Relaxed structures: Mo0.5W0.5S2 on MoSTe

In the stack, the two sheets are strained by up to about 3% to share a cell.

The stack (Mo21S45Te13W8), relaxed in r2SCAN+rVV10:
87
Lattice="12.3994 0 0 -6.1992 10.7379 0 0 0 24.137" pbc="T T F"
S 7.153 0.276 7.027
S 3.814 1.102 7.026
S 0.477 1.927 7.027
S 9.538 2.753 7.026
S 6.199 3.579 7.028
S 2.862 4.405 7.027
S -0.478 5.231 7.027
S 8.584 6.057 7.027
S 5.246 6.884 7.026
S 1.908 7.709 7.027
S -1.43 8.536 7.027
S -4.769 9.362 7.027
S 4.293 10.188 7.027
Mo 0 0 8.472
Mo 9.06 0.825 8.471
Mo 5.721 1.651 8.47
Mo 2.383 2.478 8.471
Mo -0.954 3.304 8.471
Mo 8.108 4.129 8.469
Mo 4.768 4.957 8.469
Mo 1.43 5.783 8.47
Mo -1.906 6.608 8.47
Mo 7.155 7.434 8.469
Mo 3.815 8.261 8.47
Mo 0.477 9.086 8.47
Mo -2.861 9.911 8.47
Te 7.15 0.273 10.33
Te 3.812 1.101 10.33
Te 0.476 1.928 10.331
Te 9.537 2.75 10.329
Te 6.197 3.578 10.324
Te 2.858 4.41 10.328
Te -0.476 5.232 10.331
Te 8.588 6.055 10.326
Te 5.248 6.887 10.325
Te 1.907 7.713 10.331
Te -1.429 8.534 10.332
Te -4.765 9.361 10.329
Te 4.292 10.188 10.331
S 1.861 1.064 13.991
S 4.963 1.065 13.991
S 8.062 1.066 13.992
S 11.158 1.065 13.989
S 0.31 3.749 13.99
S 3.412 3.746 13.995
S 6.512 3.75 14.001
S 9.608 3.753 13.993
S -1.242 6.436 13.99
S 1.859 6.43 13.989
S 4.958 6.43 13.999
S 8.056 6.436 13.996
S -2.791 9.12 13.99
S 0.31 9.117 13.986
S 3.409 9.115 13.991
S 6.506 9.117 13.992
Mo 0.306 0.168 15.576
W 3.415 0.173 15.577
Mo 6.508 0.168 15.577
W 9.615 0.172 15.577
Mo -1.243 2.853 15.577
W 1.864 2.856 15.577
Mo 4.958 2.852 15.58
W 8.066 2.857 15.58
Mo -2.794 5.538 15.579
W 0.314 5.541 15.577
Mo 3.406 5.535 15.58
W 6.514 5.542 15.582
Mo -4.344 8.223 15.579
W -1.236 8.227 15.576
Mo 1.856 8.22 15.576
W 4.963 8.225 15.579
S 1.861 1.065 17.162
S 4.961 1.064 17.164
S 8.062 1.064 17.162
S 11.161 1.065 17.163
S 0.312 3.75 17.162
S 3.411 3.748 17.165
S 6.512 3.749 17.165
S 9.612 3.749 17.164
S -1.238 6.435 17.162
S 1.861 6.433 17.163
S 4.961 6.434 17.164
S 8.061 6.434 17.165
S -2.788 9.119 17.162
S 0.312 9.118 17.162
S 3.411 9.118 17.162
S 6.511 9.119 17.164
